Relaxed point defects in Sc3GeN2 (P63/mmc)

Each is one defect in a periodic cell, named by the atoms that it adds and removes. Nearby atoms may have rearranged, and its site needn't be the most stable one. Unless it was free, the lattice is the bulk crystal's, which may come from another functional.

One interstitial Ni atom (Ge14N28NiSc42), relaxed in r2SCAN with the lattice free:
85
Lattice="6.4547 5.5899 0 1.6137 -8.3849 0 0 0 -18.7238" pbc="T T T"
Sc 3.232 -5.589 -18.71
Sc 4.83 -2.781 -18.71
Sc 6.456 0.012 -18.691
Sc 4.85 2.816 -18.71
N 1.614 -4.649 -17.381
N 4.842 -4.646 -17.385
N 3.227 -1.852 -17.387
N 6.453 -1.849 -17.381
N 1.616 0.943 -17.387
N 4.845 0.945 -17.381
N 6.456 3.74 -17.387
Sc 1.616 -6.512 -16.222
Sc 3.226 -3.716 -16.227
Sc 6.455 -3.712 -16.227
Sc 1.615 -0.919 -16.232
Sc 4.839 -0.919 -16.222
Sc 3.231 1.875 -16.227
Sc 6.458 1.878 -16.222
Ge 3.241 -5.585 -14.051
Ge 1.619 -2.773 -14.051
Ge 4.83 -2.79 -14.051
Ge 0.007 0.004 -14.051
Ge 3.218 0.011 -14.051
Ge 6.456 0.012 -14.051
Ge 4.842 2.821 -14.051
Sc 1.616 -6.512 -11.881
Sc 3.226 -3.716 -11.876
Sc 6.455 -3.712 -11.876
Sc 1.615 -0.919 -11.871
Sc 4.839 -0.919 -11.881
Sc 3.231 1.875 -11.876
Sc 6.458 1.878 -11.881
N 1.614 -4.649 -10.721
N 4.842 -4.646 -10.718
N 3.227 -1.852 -10.716
N 6.453 -1.849 -10.721
N 1.616 0.943 -10.716
N 4.845 0.945 -10.721
N 6.456 3.74 -10.716
Sc 1.619 -8.378 -9.376
Sc 3.232 -5.589 -9.393
Sc 1.617 -2.777 -9.376
Sc 4.83 -2.781 -9.393
Sc 3.222 0.011 -9.376
Sc 6.456 0.012 -9.412
Sc 4.85 2.816 -9.393
N 1.619 -6.525 -8.066
N 3.228 -3.71 -8.058
N 6.46 -3.716 -8.058
N 4.827 -0.915 -8.066
N 3.225 1.873 -8.058
N 6.467 1.887 -8.066
N 1.615 -0.919 -8.04
Sc 1.618 -4.682 -6.939
Sc 4.842 -4.646 -6.921
Sc 6.423 -1.836 -6.939
Sc 4.871 0.964 -6.939
Sc 3.222 -1.851 -6.85
Sc 1.618 0.939 -6.85
Sc 6.459 3.744 -6.85
Ge 3.262 -5.428 -4.69
Ge 1.589 -3.151 -4.69
Ge 4.955 -2.886 -4.69
Ge 7.763 -2.576 -4.69
Ni 1.615 -0.919 -4.69
Ge 6.456 0.012 -4.69
Ge 3.561 0.174 -4.69
Ge 4.696 2.761 -4.69
Sc 4.842 -4.646 -2.458
Sc 3.222 -1.851 -2.53
Sc 1.618 0.939 -2.53
Sc 6.459 3.744 -2.53
Sc 1.618 -4.682 -2.44
Sc 6.423 -1.836 -2.44
Sc 4.871 0.964 -2.44
N 1.619 -6.525 -1.313
N 3.228 -3.71 -1.321
N 6.46 -3.716 -1.321
N 1.615 -0.919 -1.339
N 4.827 -0.915 -1.313
N 3.225 1.873 -1.321
N 6.467 1.887 -1.313
Sc 1.619 -8.378 -0.004
Sc 1.617 -2.777 -0.004
Sc 3.222 0.011 -0.004
